Relaxed crystal structures

Sn2SeS (P21/m), relaxed in r2SCAN+rVV10:
{"group": "P2_1/m", "cell": {"a": 11.308, "b": 4.039, "c": 4.536, "beta": 90.18}, "sites": [["Sn", "2e", 0.1105, 0.25, 0.1402], ["Sn", "2e", 0.6252, 0.25, 0.3905], ["S", "2e", 0.8555, 0.25, 0.4889], ["Se", "2e", 0.3494, 0.25, 0.0178]]}

SnSe (Pnma), no spin, relaxed in r2SCAN+rVV10:
{"group": "Pnma", "cell": {"a": 11.529, "b": 4.121, "c": 4.576}, "sites": [["Sn", "4c", 0.1179, 0.25, 0.1161], ["Se", "4c", 0.3536, 0.25, 0.0146]]}

HgSn4Se4 (C2/m), relaxed in r2SCAN+rVV10:
{"group": "C2/m", "cell": {"a": 28.122, "b": 4.135, "c": 4.454, "beta": 92.72}, "sites": [["Hg", "2a", 0, 0, 0], ["Sn", "4i", 0.0919, 0, 0.5517], ["Sn", "4i", 0.7002, 0, 0.0866], ["Se", "4i", 0.6035, 0, 0.9743], ["Se", "4i", 0.1888, 0, 0.4971]]}

SnS (Pnma), relaxed in r2SCAN:
{"group": "Pnma", "cell": {"a": 8.736, "b": 3.927, "c": 5.951}, "sites": [["Sn", "4c", 0.3755, 0.25, 0.175], ["S", "4c", 0.3229, 0.25, 0.6135]]}

HgSn8Se8 (P213), no spin, relaxed in r2SCAN+rVV10:
{"group": "P2_13", "cell": {"a": 12.556}, "sites": [["Hg", "4a", 0.1358, 0.1358, 0.1358], ["Sn", "4a", -0.0003, -0.0003, -0.0003], ["Sn", "4a", 0.4875, 0.4875, 0.4875], ["Sn", "12b", -0.0005, 0.2679, 0.7365], ["Sn", "12b", -0.0033, 0.2826, 0.2466], ["Se", "4a", 0.2855, 0.2855, 0.2855], ["Se", "4a", 0.7229, 0.7229, 0.7229], ["Se", "12b", 0.0117, 0.2838, 0.4673], ["Se", "12b", 0.0069, 0.7928, 0.5425]]}

HgSn7S8 (Pmc21), relaxed in r2SCAN+rVV10:
{"group": "Pmc2_1", "cell": {"a": 7.935, "b": 9.033, "c": 11.105}, "sites": [["Hg", "2a", 0, 1.0119, 0.13], ["Sn", "2a", 0, 0.4504, 0.0863], ["Sn", "2b", 0.5, 0.9334, 0.0892], ["Sn", "2b", 0.5, 0.4517, 0.0854], ["Sn", "4c", 0.2553, 0.1953, 0.3535], ["Sn", "4c", 0.2508, 0.6909, 0.3545], ["S", "2a", 0, 0.874, 0.3327], ["S", "2a", 0, 0.3815, 0.3169], ["S", "2b", 0.5, 0.8812, 0.3203], ["S", "2b", 0.5, 0.3862, 0.3237], ["S", "4c", 0.2735, 0.14, 0.1162], ["S", "4c", 0.2468, 0.6389, 0.1199]]}

HgSn15S16 (Cmc21), relaxed in r2SCAN+rVV10:
{"group": "Cmc2_1", "cell": {"a": 15.817, "b": 17.97, "c": 11.129}, "sites": [["Hg", "4a", 0, 0.2543, 0.1312], ["Sn", "4a", 0, 0.4729, 0.0862], ["Sn", "4a", 0, 0.7207, 0.0871], ["Sn", "4a", 0, 0.9722, 0.0885], ["Sn", "8b", 0.2517, 0.2189, 0.089], ["Sn", "8b", 0.2528, 0.4724, 0.0875], ["Sn", "8b", 0.1291, 0.3485, 0.3523], ["Sn", "8b", 0.1248, 0.5966, 0.3524], ["Sn", "8b", 0.123, 0.844, 0.3539], ["Sn", "8b", 0.1261, 0.0933, 0.3535], ["S", "4a", 0, 0.1851, 0.3316], ["S", "4a", 0, 0.4409, 0.3176], ["S", "4a", 0, 0.6913, 0.3214], ["S", "4a", 0, 0.9416, 0.32], ["S", "8b", 0.2494, 0.1911, 0.3203], ["S", "8b", 0.2536, 0.4416, 0.3222], ["S", "8b", 0.1363, 0.3215, 0.1145], ["S", "8b", 0.1256, 0.5668, 0.1184], ["S", "8b", 0.1247, 0.8153, 0.1217], ["S", "8b", 0.1232, 0.0683, 0.1212]]}
